Relaxed structures: In0.4375Ga0.5625As0.9375P0.0625/Al0.5Ga0.5As on GaAs(001)

Each layer is strained to the substrate's lattice, and an alloy is one quasirandom cell.

Bulk In0.4375Ga0.5625As0.9375P0.0625, strained in its (001) plane (15 As, 9 Ga, 7 In and 1 P atoms), relaxed in r2SCAN+rVV10:
32
Lattice="7.9917 0 0 0 7.9917 0 0 0 11.9961" pbc="T T T"
Ga 4.012 4.059 0.722
In 7.98 4.079 0.678
In 4.011 7.946 0.73
In 7.978 7.894 0.68
As 2.094 4.089 2.211
As 5.902 4.104 2.232
As 1.985 7.894 2.333
As 6.009 7.888 2.356
In 2.033 2.033 3.796
In 5.96 2.037 3.797
Ga 2.037 5.953 3.79
Ga 5.963 5.955 3.793
As 7.984 5.887 5.16
As 4.013 5.986 5.274
As 0 2.104 5.37
As 3.997 1.99 5.486
Ga 4.011 4.051 6.787
Ga 7.972 4.056 6.77
Ga 4.015 7.925 6.798
In 7.967 7.934 6.772
As 1.989 4.11 8.148
As 5.997 4.028 8.235
As 2.09 7.876 8.257
As 5.896 7.979 8.347
In 2.032 2.031 9.691
Ga 5.952 2.042 9.7
Ga 1.986 5.956 9.72
Ga 6.007 5.968 9.728
P 0.005 5.986 11.017
As 3.994 5.897 11.134
As 7.895 1.991 11.151
As 4.085 2.106 11.273

A superlattice of the two layers (12 Al, 47 As, 24 Ga, 12 In and 1 P atoms), relaxed in r2SCAN:
96
Lattice="7.9917 0 0 0 7.9917 0 0 0 34.9869" pbc="T T T"
Ga 3.995 4.045 0.723
In 0.005 4.024 0.766
In 0.004 7.955 0.77
In 3.994 7.967 0.769
As 5.879 4.076 2.249
As 2.116 4.086 2.265
As 2 7.899 2.403
As 5.993 7.909 2.389
In 5.943 2.039 3.847
Ga 2.039 5.95 3.833
Ga 5.957 5.949 3.795
In 2.049 2.038 3.85
As 7.973 5.882 5.175
As 4.021 5.982 5.297
As 7.989 2.104 5.393
As 3.998 1.987 5.539
Ga 4.011 4.054 6.813
Ga 7.965 4.055 6.788
Ga 4.017 7.913 6.824
In 7.963 7.93 6.786
As 5.994 4.029 8.249
As 1.985 4.111 8.16
As 2.088 7.871 8.271
As 5.897 7.975 8.364
In 2.032 2.032 9.697
Ga 5.947 2.043 9.704
Ga 1.986 5.952 9.729
Ga 6.006 5.964 9.737
P 0.003 5.983 11.009
As 7.89 1.992 11.144
As 3.994 5.889 11.138
As 4.085 2.115 11.281
Ga 4.015 4.062 12.737
In 7.975 4.08 12.659
In 4.014 7.945 12.71
In 7.973 7.89 12.653
As 2.073 4.096 14.198
As 5.922 4.12 14.236
As 1.981 7.892 14.288
As 6.012 7.874 14.327
In 2.002 2.022 15.747
In 5.992 2.025 15.751
Ga 2.013 5.97 15.756
Ga 5.982 5.971 15.802
As 0.013 5.974 17.193
As 3.987 5.986 17.22
As 0.002 2.015 17.369
As 3.996 2 17.376
Ga 0.005 4.039 18.696
Ga 3.993 4.031 18.699
Al 0.007 7.953 18.661
Ga 3.994 7.952 18.69
As 1.999 4.017 20.111
As 5.995 4.016 20.101
As 1.991 7.967 20.094
As 6.004 7.967 20.085
Al 1.999 1.994 21.484
Al 5.996 1.993 21.483
Al 1.999 5.995 21.526
Ga 5.994 5.994 21.521
As 0.001 1.995 22.898
As 3.998 1.994 22.897
As 0.001 5.995 22.928
As 3.997 5.999 22.928
Al 0 0.005 24.321
Al 3.999 0.006 24.327
Al 0.001 3.99 24.315
Ga 4 3.992 24.322
As 1.998 0.004 25.726
As 5.997 0.003 25.727
As 1.995 3.992 25.728
As 6 3.993 25.729
Al 1.995 1.997 27.137
Ga 5.996 1.997 27.139
Ga 1.997 5.994 27.136
Ga 5.996 5.995 27.137
As 0.001 1.989 28.549
As 3.995 1.996 28.532
As 3.998 5.996 28.541
As 0 6.004 28.556
Ga 4 0.005 29.946
Ga -0.001 3.993 29.944
Ga 4 3.991 29.937
Al 0 0.007 29.981
As 2.004 3.985 31.346
As 5.991 3.981 31.349
As 2.018 0.014 31.376
As 5.976 0.015 31.38
Al 2.017 5.981 32.741
Ga 5.975 5.979 32.746
Al 2.02 2.014 32.792
Al 5.973 2.012 32.804
As 0.005 5.991 34.087
As 0.004 1.993 34.152
As 3.992 2.09 34.242
As 3.992 5.922 34.167
